Relaxed structures: amorphous Sb40Se39S21

A learned potential made each cell by melting and quenching, and DFT then relaxed it at 0 K.

A cell of the glass, with its volume free (21 S, 40 Sb and 39 Se atoms), relaxed in r2SCAN+rVV10:
100
Lattice="14.3471 0 0 0 14.3471 0 0 0 14.3471" pbc="T T T"
S 0.142 4.898 0.272
Se 3.145 2.73 0.533
S 11.931 2.244 0.605
Sb 9.03 1.826 0.67
Se 6.363 1.448 0.848
Sb 1.415 14.134 0.775
Sb 2.408 7.353 0.868
S 0.534 11.81 0.979
Sb 5.509 9.264 1.064
Se 9.301 10.234 1.361
Se 5.979 5.17 1.762
S 12.33 8.357 1.81
Sb 12.674 12.173 2.079
Sb 0.42 3.406 2.278
Se 5.485 11.521 2.366
Se 9.203 14.179 2.464
S 9.473 3.504 2.562
Se 4.109 7.89 2.82
Se 13.226 0.205 2.896
Sb 0.146 8.644 2.919
S 12.732 4.45 3.247
Sb 6.746 3.196 3.36
Sb 3.092 11.119 3.395
Sb 8.749 6.553 3.517
Se 1.884 5.11 3.59
Sb 8.306 10.975 3.694
S 2.852 13.564 3.924
Sb 10.414 1.686 4.028
Se 4.324 2.353 4.356
Se 7.387 8.605 4.375
Sb 14.009 6.089 4.588
Se 14.212 10.48 4.564
Sb 5.166 14.288 4.552
Se 10.948 6.926 4.811
S 10.447 11.07 5.066
Se 7.35 5.116 5.231
S 8.292 1.281 5.321
Sb 14.291 13.839 5.257
Se 0.208 2.056 5.599
Se 4.132 10.589 5.747
Se 2.2 7.469 6.005
Se 10.947 3.577 6.333
S 11.98 13.991 6.361
Se 3.387 4.271 6.838
Sb 10.339 8.559 6.806
Se 7.187 11.068 6.814
Sb 9.348 12.494 6.825
S 12.877 8.708 6.943
Sb 8.573 2.935 7.113
Se 13.819 5.031 7.126
Se 5.428 0.369 7.157
Sb 2.369 1.845 7.195
Sb 2.185 9.782 7.229
Sb 5.5 7.422 7.631
Se 1.481 13.211 7.801
Sb 12.15 1.639 7.857
Sb 1.819 5.85 8.05
Sb 5.388 12.424 8.336
Sb 12.902 11.629 8.509
S 7.655 8.104 8.644
S 9.751 1.134 8.66
S 10.567 6.797 8.697
Se 10.362 11.061 8.749
Sb 12.91 7.176 8.862
Se 3.931 9.012 9.052
S 5.433 5.608 9.318
Se 1.107 2.513 9.382
S 7.405 12.955 9.866
Se 12.68 13.781 10.035
Sb 0.992 14.279 10.092
Se 6.548 2.298 10.213
Sb 7.647 6.186 10.192
Se 12.802 9.707 10.447
S 4.111 13.929 10.497
Sb 9.121 2.583 10.741
Sb 0.941 9.225 11.135
Sb 7.48 10.617 11.17
Se 12.434 3.634 11.594
Sb 6.394 0.126 11.664
Se 1.002 11.723 11.741
Sb 3.654 11.885 11.955
Se 9.825 11.037 12.131
S 9.194 0.652 12.175
Se 6.925 7.519 12.364
Se 10.899 7.335 12.59
Sb 12.341 1.076 12.796
Sb 1.804 3.985 13.022
S 0.477 0.942 13.076
Se 3.455 6.059 13.131
S 0.116 7.978 13.106
Se 6.394 11.562 13.282
S 9.019 4.406 13.379
Sb 12.391 9.168 13.788
Sb 11.709 4.545 13.888
Sb 8.771 6.781 14.043
Sb 5.472 3.659 14.073
Se 11.818 12.878 14.064
Se 3.668 13.374 14.071
Se 3.22 9.611 14.197
Sb 9.128 12.402 14.242

A cell of the glass, with its volume free (21 S, 40 Sb and 39 Se atoms), relaxed in r2SCAN+rVV10:
100
Lattice="14.2943 0 0 0 14.2943 0 0 0 14.2943" pbc="T T T"
Sb 13.613 9.161 0.007
Se 12.636 11.635 0.014
S 3.95 8.624 0.302
Sb 4.781 11.57 0.357
Se 4.156 4.824 0.653
S 6.908 2.412 1.193
S 9.172 13.853 1.285
Se 10.749 2.858 1.394
Sb 10.385 6.827 1.413
Sb 2.522 6.901 1.426
Se 13.879 4.769 1.464
S 11.736 8.917 1.607
Sb 12.251 0.653 1.836
Se 7.027 9.592 1.818
Sb 1.416 2.971 1.895
Se 0.928 9.656 1.996
Sb 9.301 10.883 2.466
S 3.801 1.314 2.936
Se 4.491 12.023 2.934
S 7.655 6.043 2.976
Sb 2.374 13.506 3.049
Sb 4.706 4.783 3.19
Se 4.251 7.365 3.349
Se 12.139 11.792 3.409
Sb 8.548 0.43 3.51
Se 14.119 1.516 3.45
Se 11.479 5.972 3.646
Se 2.083 4.586 3.843
Sb 13.376 9.55 4.016
Sb 7.36 8.271 4.059
S 9.697 9.103 4.133
S 10.885 0.586 4.361
Se 8.164 12.31 4.374
Sb 9.305 4.76 4.526
S 1.049 10.991 4.937
Sb 3.767 1.751 5.384
Sb 13.369 4.035 5.57
Se 2.271 13.929 5.644
Sb 3.273 9.428 5.655
Sb 11.058 12.62 5.71
S 5.84 0.449 5.785
Se 1.376 7.752 6.048
S 13.38 13.639 6.031
Se 6.765 3.657 6.082
Se 9.092 6.54 6.436
Se 11.055 3.171 6.595
Se 5.084 7.388 6.595
Se 12.238 10.095 6.838
Sb 4.701 12.34 6.986
S 0.586 2.634 7.057
Sb 2.971 5.91 7.18
Se 13.289 6.047 7.169
Sb 0.016 11.555 7.179
S 8.645 0.135 7.367
Se 6.892 10.82 7.401
Sb 6.76 1.679 7.821
Sb 13.218 1.064 8.034
Sb 7.183 5.389 8.025
S 3.227 10.426 7.963
Sb 10.993 5.05 8.448
Sb 2.898 1.096 8.77
S 4.607 3.95 8.844
Sb 5.81 8.988 8.855
Se 11.479 12.965 8.932
S 4.671 13.599 9.14
Sb 0.654 8.644 9.222
Sb 9.774 10.546 9.152
Se 0.738 13.965 9.333
Se 8.663 3.732 9.395
Se 8.289 8.243 9.476
Se 2.681 6.952 9.555
Sb 9.51 0.091 9.68
Sb 0.19 4.976 9.944
Se 12.3 3.533 10.277
S 13.346 7.181 10.395
Se 8.24 12.186 10.649
Se 2.471 1.922 11.14
Sb 4.212 3.909 11.244
S 11.255 10.139 11.158
Sb 2.825 11.955 11.405
Se 0.987 10.065 11.493
Se 4.924 10.362 11.567
Se 6.235 2.324 11.739
S 5.702 6.856 11.817
Sb 9.654 6.48 11.898
Sb 3.625 8.167 12.218
Se 11.134 14.094 12.426
Se 0.951 4.902 12.505
Sb 13.622 13.332 12.535
Sb 10.106 11.634 12.727
S 8.311 4.999 13.32
Se 8.776 8.47 13.358
Sb 13.065 3.88 13.458
Se 11.854 6.365 13.465
Se 6.252 13.454 13.469
S 2.556 12.398 13.846
Sb 5.188 1.45 13.943
Se 14.241 0.976 14.116
Sb 6.78 6.848 14.067
Sb 8.905 1.646 14.256

A cell of the glass, with its volume free (21 S, 40 Sb and 39 Se atoms), relaxed in r2SCAN+rVV10:
100
Lattice="14.2699 0 0 0 14.2699 0 0 0 14.2699" pbc="T T T"
Se 1.966 3.061 0.034
Se 3.429 13.907 0.049
S 1.177 10.819 0.091
Sb 5.019 3.964 0.208
Se 12.65 4.741 0.21
S 7.133 5.352 0.369
S 9.333 2.635 0.67
Se 14.221 14.153 0.894
Sb 1.212 5.39 1.045
Se 13.231 8.113 1.214
Se 10.541 13.412 1.163
Se 3.791 6.46 1.433
Sb 12.509 10.673 1.431
Sb 8.815 9.418 1.719
Sb 12.12 1.04 1.919
Sb 1.796 1.378 2.008
Sb 6.238 0.451 2.09
S 9.915 6.296 2.081
Sb 8.37 4.308 2.218
Sb 1.891 11.918 2.163
S 5.277 2.754 2.37
Se 3.921 10.225 2.434
Se 7.496 11.644 2.468
Sb 12.202 5.607 2.756
S 10.733 10.198 3.108
S 0.276 3.097 3.235
Se 14.163 10.725 3.462
Sb 9.506 12.959 3.591
Se 8.136 0.982 3.731
Se 6.664 7.209 3.79
Se 11.026 3.408 3.925
Sb 3.964 7.245 3.953
Se 4.448 14.025 3.958
S 12.551 0.099 4.19
Se 0.818 6.743 4.488
Sb 4.746 11.467 4.602
S 3.895 4.91 4.826
Se 11.344 7.517 5.077
Sb 13.223 2.264 5.151
Sb 9.831 5.305 5.663
Sb 7.476 8.78 5.722
Se 1.591 0.616 5.768
Se 2.428 10.883 5.836
Sb 13.647 8.335 5.959
Sb 0.465 12.558 6.128
Sb 1.864 4.981 6.175
Se 7.694 12.398 6.213
Se 7.73 3.343 6.393
S 5.18 8.913 6.559
Sb 6.144 0.32 6.831
Se 10.475 0.744 7.041
S 11.468 11.652 7.053
Se 8.364 7.019 7.485
Se 4.197 2.743 7.569
Se 11.222 4.375 7.593
Sb 6.313 5.309 7.578
S 2.747 6.639 7.766
S 4.309 13.228 7.836
Se 13.302 6.901 8.107
Sb 9.442 12.851 8.111
Sb 2.548 0.799 8.322
Sb 9.362 2.695 8.426
S 0.492 2.337 8.617
Se 0.927 12.771 8.832
Sb 4.616 9.837 8.859
Sb 12.243 10.411 9.03
Se 7.346 0.53 9.252
S 10.081 9.322 9.377
S 6.719 11.03 9.395
Sb 12.955 14.165 9.37
Sb 1.132 6.428 9.609
Se 5.816 7.705 9.795
Se 7.195 4.568 9.892
Sb 5.159 2.739 10.206
Sb 10.753 7.051 10.182
Se 1.809 8.741 10.56
Sb 5.801 12.988 10.581
Se 12.309 3.753 10.816
Se 11.767 12.277 10.783
Se 2.974 0.92 10.936
Sb 0.685 2.861 10.998
Se 3.521 4.624 11.049
S 12.594 7.803 11.648
Se 13.785 0.529 11.794
S 9.687 1.327 11.76
Sb 5.064 6.511 11.959
Se 8.826 6.923 11.994
Se 4.063 10.953 12.004
Sb 8.32 9.522 12.112
Se 7.557 12.659 12.576
Sb 11.766 2.138 12.749
Sb 2.009 12.51 12.716
Sb 8.405 3.327 12.767
Se 6.158 1.985 12.946
Sb 2.769 8.079 12.947
S 1.19 6.187 13.013
Sb 11.489 7.121 13.773
S 6.558 9.109 13.832
S 10.036 10.031 13.921
Sb 5.717 11.491 14.052

A cell of the glass, with its volume free (21 S, 40 Sb and 39 Se atoms), relaxed in r2SCAN+rVV10:
100
Lattice="14.4072 0 0 0 14.4072 0 0 0 14.4072" pbc="T T T"
Se 0.824 10.317 0.129
S 6.699 2.775 0.192
S 8 9.79 0.151
S 7.917 6.295 0.265
Sb 10.311 5.644 0.362
Se 10.45 12.684 0.496
Sb 12.651 1.985 0.898
Sb 4.235 5.263 1.007
Sb 8.343 14.208 1.025
Sb 2.286 12.381 1.162
Se 0.182 0.393 1.326
S 1.94 6.072 1.295
S 9.904 3.607 1.662
Se 13.701 4.198 1.675
Se 4.345 0.232 1.765
Sb 12.926 8.121 1.83
Sb 2.837 8.784 1.875
Sb 2.336 1.964 2.191
Sb 7.483 3.947 2.243
S 4.028 10.987 2.321
Sb 8.929 10.539 2.387
Se 10.565 7.213 2.51
Se 4.987 7.311 2.622
Se 12.379 10.539 2.612
Se 7.208 12.528 2.67
S 4.414 3.812 2.985
Se 0.769 11.753 3.643
S 7.562 8.884 3.703
Se 7.812 1.843 3.791
Se 14.371 7.673 3.95
S 12.063 1.986 4.057
Sb 13.204 4.088 4.834
Sb 3.814 5.944 4.774
Sb 13.569 10.054 4.91
Sb 10.331 13.612 4.916
Se 3.062 0.127 4.98
Sb 9.906 2.967 4.971
Sb 2.858 11.917 5.138
Se 1.177 3.157 5.269
Se 6.385 5.787 5.381
Sb 8.958 7.701 5.374
S 8.697 11.889 5.578
S 10.99 9.01 5.842
Sb 0.676 0.669 5.859
Sb 5.92 10.297 5.865
Se 3.862 8.563 6.108
S 5.168 2.348 6.412
Se 12.139 12.496 6.374
Se 9.647 1.025 6.668
Sb 7.078 3.763 6.894
S 1.168 11.763 6.935
Se 12.216 3.652 7.216
Se 7.677 8.998 7.346
Sb 10.15 10.873 7.331
S 3.136 5.388 7.391
Sb 6.562 13.856 7.768
Sb 12.078 6.172 8.023
Se 5.257 11.585 8.107
S 1.441 0.952 8.182
Sb 4.89 6.866 8.174
Se 9.547 5.841 8.628
Sb 2.284 10.294 8.608
Sb 4.188 2.726 8.681
Se 0.055 8.998 8.82
Se 8.642 13.17 9.208
Se 6.195 4.389 9.301
Sb 0.262 13.473 9.348
Se 11.798 0.971 9.695
Se 5.486 0.642 9.819
S 11.033 8.813 9.766
Sb 9.21 1.246 10.031
Sb 1.252 6.654 10.023
S 2.016 12.083 10.303
Sb 14.351 2.804 10.434
Se 12.875 5.558 10.389
Se 3.727 7.693 10.367
Sb 7.92 10.066 10.514
Se 11.661 12.033 10.996
Se 2.086 4.075 11.13
Sb 10.055 6.706 11.058
Sb 12.728 9.622 11.328
S 0.544 0.467 11.394
Se 7.59 7.719 11.372
Se 5.743 10.94 11.511
Se 9.353 4.082 12.089
Sb 12.21 0.244 12.189
Se 9.555 0.483 12.446
S 0.787 7.469 12.362
Sb 2.236 9.498 12.467
Se 12.821 3 12.721
Sb 9.777 11.15 12.841
Sb 7.061 4.688 12.979
Se 3.329 12.645 13.142
S 11.164 9.241 13.389
S 6.905 13.441 13.509
Sb 4.764 0.387 13.592
Sb 0.759 4.691 13.88
Se 4.177 8.545 13.986
Se 2.656 2.875 14.158
Sb 5.794 11.029 14.184

A cell of the glass, with its volume free (21 S, 40 Sb and 39 Se atoms), relaxed in r2SCAN+rVV10:
100
Lattice="14.4965 0 0 0 14.4965 0 0 0 14.4965" pbc="T T T"
Sb 9.775 6.694 0.097
S 5.893 4.12 0.3
Se 4.566 9.139 0.297
Sb 13.999 3.588 0.442
S 12.152 10.192 0.645
Se 13.1 13.92 0.763
Se 12.678 5.783 1.044
Sb 3.041 6.059 0.96
Sb 2.222 9.975 0.985
Sb 10.055 11.507 0.954
Sb 0.977 0.374 1.295
Sb 8.659 3.168 1.269
Se 1.052 7.66 1.438
S 8.946 9.549 1.923
Se 11.017 2.178 2.01
Se 5.492 12.218 2.016
Se 9.169 5.713 2.45
Sb 5.705 9.712 2.606
Sb 13.181 10.818 2.827
S 14.203 3.192 2.864
Se 8.256 14.323 3.004
Sb 11.773 4.427 3.086
Se 1.392 13.27 3.276
Se 3.117 5.038 3.378
Se 11.034 12.052 3.731
S 4.528 0.956 3.801
S 3.548 9.626 3.831
Se 12.632 8.537 4.05
Sb 0.674 5.497 4.152
Se 6.518 4.201 4.253
Sb 9.699 9.817 4.303
Sb 6.327 13.164 4.292
Sb 8.907 1.761 4.639
Sb 2.432 0.238 5.131
S 7.635 11.044 5.083
Sb 3.994 7.649 5.244
S 7.527 7.539 5.382
Sb 5.212 2.436 5.688
S 14.048 11.575 5.836
Se 1.512 7.637 5.866
Se 0.841 3.681 5.992
S 3.387 12.628 6.012
S 10.7 0.853 6.106
Se 10.003 4.875 6.277
S 7.235 1.22 6.41
Sb 7.426 5.335 6.476
Sb 13.24 9.341 6.521
Se 10.802 10.032 7.193
Sb 7.309 9.166 7.295
Se 4.643 9.426 7.259
Sb 1.5 11.818 7.421
Sb 9.66 13.565 7.51
Se 4.072 5.315 7.657
Sb 1.381 5.407 7.907
Se 0.718 14.25 7.894
Sb 9.895 3.029 8.274
Se 12.401 2.401 8.51
Se 13.058 6.196 8.588
Se 4.72 0.261 8.679
S 11.945 13.228 8.653
Sb 10.519 6.822 8.898
Se 7.444 7.284 9.221
S 8.926 0.285 9.457
S 6.632 3.351 9.57
Sb 4.495 7.667 9.551
Se 8.093 11.212 9.741
Se 1.883 8.069 9.843
Sb 11.262 10.967 9.772
Se 1.121 3.587 9.89
Sb 4.279 3.837 9.889
Se 13.781 10.171 9.899
Sb 4.926 11.912 9.869
Sb 2.304 0.161 9.96
S 9.983 4.781 10.146
Sb 13.101 4.225 10.281
S 2.516 12.248 10.469
Sb 6.277 1.068 10.674
Sb 11.572 0.154 10.779
Se 10.617 8.156 11.266
Sb 7.674 9.081 11.347
Se 4.978 9.627 11.386
Se 14.128 0.389 11.554
Se 4.516 5.765 11.684
Sb 8.246 12.802 11.92
S 5.672 12.99 11.942
S 11.209 12.56 12.096
Se 4.245 1.926 12.197
Sb 12.996 9.11 12.174
Se 13.855 6.684 12.3
Sb 1.838 7.474 12.374
Sb 7 4.845 12.655
Se 1.423 9.991 12.946
Sb 14.119 12.8 13.113
Se 9.718 4.235 13.613
Se 8.118 10.809 13.592
Se 7.913 1.188 13.685
S 7.386 7.055 13.697
Se 2.082 13.388 13.989
S 1.722 4.328 14.239
Sb 5.518 1.672 14.474

A cell of the glass, with its volume free (21 S, 40 Sb and 39 Se atoms), relaxed in r2SCAN+rVV10:
100
Lattice="14.3911 0 0 0 14.3911 0 0 0 14.3911" pbc="T T T"
Sb 4.433 13.174 0.122
S 7.943 2.1 0.155
Sb 6.178 8.429 0.458
Sb 8.531 13.211 0.552
Sb 13.465 10.54 0.723
Sb 5.557 2.209 0.786
Sb 12.729 6.802 0.841
Se 5.754 5.918 0.911
S 2.115 2.282 0.981
Se 11.236 13.648 1.451
Se 3.941 9.335 1.639
Sb 0.839 4.216 1.817
S 11.328 8.617 1.835
S 5.616 0.021 1.889
Se 8.717 11.017 1.944
Se 9.309 4.925 2.492
Se 13.084 2.952 2.665
Sb 2.984 7.121 2.776
Se 2.64 13.383 2.983
Se 7.673 8.285 3.141
Sb 0.118 14.076 3.099
Sb 9.243 2.051 3.247
Sb 1.418 10.524 3.263
Sb 6.957 5.797 3.394
Sb 10.548 12.207 3.421
Se 6.71 2.465 3.75
Se 0.785 8.036 3.825
Se 1.837 4.343 4.234
Se 13.884 11.875 4.426
Sb 5.544 9.519 4.46
Se 8.84 13.943 4.543
S 4.458 7.316 4.786
Sb 14.02 3.169 5.09
S 5.567 12.982 5.112
S 0.775 0.97 5.157
Sb 10.66 5.013 5.191
Se 11.911 8.019 5.156
Se 2.83 10.479 5.488
Sb 3.171 13.092 5.528
Se 4.118 2.139 5.633
S 9.792 2.759 5.556
Se 12.094 0.147 5.719
Sb 6.386 0.878 5.917
Sb 9.447 8.64 5.958
Se 8.44 6.185 6.075
S 6.437 9.28 6.876
Se 9.639 11.669 7.048
Se 0.732 6.615 7.22
Sb 10.049 14.226 7.269
Sb 13.776 14.016 7.621
Sb 12.691 7.695 7.659
Sb 5.141 4.705 7.81
Se 11.369 5.026 7.792
Sb 2.941 1.42 7.854
Sb 6.325 11.534 7.931
S 7.091 3.206 8.037
Se 13.376 10.339 7.988
Se 14.097 2.105 8.425
S 9.912 8.542 8.423
Se 4.962 0.084 8.73
Se 3.769 10.964 8.718
Sb 11.574 2.68 8.762
S 3.386 3.517 9.096
Sb 10.958 10.779 9.11
S 11.825 13.641 9.171
Sb 1.125 8.955 9.478
Sb 0.574 5.531 9.644
S 8.188 0.337 9.922
Sb 8.39 5.621 9.887
S 5.876 5.73 10.001
Sb 6.375 1.968 10.118
S 7.481 10.891 10.118
S 2.663 6.745 10.346
S 13.728 7.534 10.504
Sb 6.124 8.47 10.488
Se 1.594 13.973 10.653
Se 12.125 3.916 10.937
Sb 3.241 11.982 11.069
Se 8.532 3.536 11.415
Sb 7.069 13.012 11.488
Se 8.199 7.527 11.74
Se 1.336 10.306 11.679
Sb 13.925 13.205 12.159
Sb 11.23 1.913 12.359
Se 9.416 12.71 12.535
Se 4.656 8.732 12.558
S 3.983 4.231 12.717
Sb 2.047 2.649 12.887
Se 0.427 4.796 12.875
Sb 2.633 6.278 12.855
Se 4.721 0.905 12.951
Se 11.897 10.684 13.072
Se 11.151 6.793 13.177
Se 13.53 1.121 13.344
S 6.368 11.786 13.972
Sb 8.815 4.399 14.051
Sb 10.116 9.043 14.114
S 11.047 3.333 14.335
Se 0.255 8.325 14.31
Se 0.793 12.403 14.309
